Relaxed structures: Fe4Al3GaGe4

In Fe4Al3GaGe4, every Fe atom was replaced by Mn, Co or Cu. Each began in the structure of Fe4Al3GaGe4, and the atoms and the lattice relaxed within its symmetry.

Fe4Al3GaGe4 (I4mm), relaxed in AM05 (VASP):
{"group": "I4mm", "cell": {"a": 5.542, "c": 10.933}, "sites": [["Al", "2a", 0, 0, 0.6138], ["Al", "4b", 0, 0.5, 0.3876], ["Fe", "8c", 0.2486, 0.2486, 0.2504], ["Ga", "2a", 0, 0, 0.1087], ["Ge", "2a", 0, 0, 0.3819], ["Ge", "2a", 0, 0, 0.8784], ["Ge", "4b", 0, 0.5, 0.1203]]}

Mn4Al3GaGe4 (I4mm), spin-polarized, relaxed in AM05 (VASP):
{"group": "I4mm", "cell": {"a": 5.466, "c": 11.568}, "sites": [["Al", "2a", 0, 0, 0.6095], ["Al", "4b", 0, 0.5, 0.3953], ["Ga", "2a", 0, 0, 0.0986], ["Ge", "2a", 0, 0, 0.3916], ["Ge", "2a", 0, 0, 0.8819], ["Ge", "4b", 0, 0.5, 0.1134], ["Mn", "8c", 0.2441, 0.2441, 0.2503]]}

Co4Al3GaGe4 (I4mm), spin-polarized, relaxed in PBEsol (our DFT code):
{"group": "I4mm", "cell": {"a": 5.509, "c": 10.984}, "sites": [["Al", "2a", 0, 0, 0.6132], ["Al", "4b", 0, 0.5, 0.3881], ["Co", "8c", 0.2489, 0.2489, 0.2506], ["Ga", "2a", 0, 0, 0.1083], ["Ge", "2a", 0, 0, 0.3848], ["Ge", "2a", 0, 0, 0.8812], ["Ge", "4b", 0, 0.5, 0.117]]}

Co4Al3GaGe4 (I4mm), spin-polarized, relaxed in AM05 (VASP):
{"group": "I4mm", "cell": {"a": 5.498, "c": 11.008}, "sites": [["Al", "2a", 0, 0, 0.6133], ["Al", "4b", 0, 0.5, 0.3881], ["Co", "8c", 0.2489, 0.2489, 0.2505], ["Ga", "2a", 0, 0, 0.1084], ["Ge", "2a", 0, 0, 0.3852], ["Ge", "2a", 0, 0, 0.8818], ["Ge", "4b", 0, 0.5, 0.1166]]}

Cu4Al3GaGe4 (I4mm), unstable to distortion according to a learned potential, relaxed in PBEsol (our DFT code):
{"group": "I4mm", "cell": {"a": 5.688, "c": 11.471}, "sites": [["Al", "2a", 0, 0, 0.6084], ["Al", "4b", 0, 0.5, 0.3925], ["Cu", "8c", 0.2488, 0.2488, 0.2502], ["Ga", "2a", 0, 0, 0.1049], ["Ge", "2a", 0, 0, 0.3897], ["Ge", "2a", 0, 0, 0.8868], ["Ge", "4b", 0, 0.5, 0.1123]]}

Cu4Al3GaGe4 (I4mm), unstable to distortion according to a learned potential, relaxed in AM05 (VASP):
{"group": "I4mm", "cell": {"a": 5.677, "c": 11.52}, "sites": [["Al", "2a", 0, 0, 0.6082], ["Al", "4b", 0, 0.5, 0.3925], ["Cu", "8c", 0.2492, 0.2492, 0.2501], ["Ga", "2a", 0, 0, 0.1052], ["Ge", "2a", 0, 0, 0.39], ["Ge", "2a", 0, 0, 0.8877], ["Ge", "4b", 0, 0.5, 0.1118]]}

Cu4Al3GaGe4 (I4mm), unstable to distortion according to a learned potential, relaxed in HSE06 (our DFT code):
{"group": "I4mm", "cell": {"a": 5.725, "c": 11.584}, "sites": [["Al", "2a", 0, 0, 0.6062], ["Al", "4b", 0, 0.5, 0.3946], ["Cu", "8c", 0.2494, 0.2494, 0.2503], ["Ga", "2a", 0, 0, 0.1028], ["Ge", "2a", 0, 0, 0.3897], ["Ge", "2a", 0, 0, 0.8867], ["Ge", "4b", 0, 0.5, 0.1121]]}
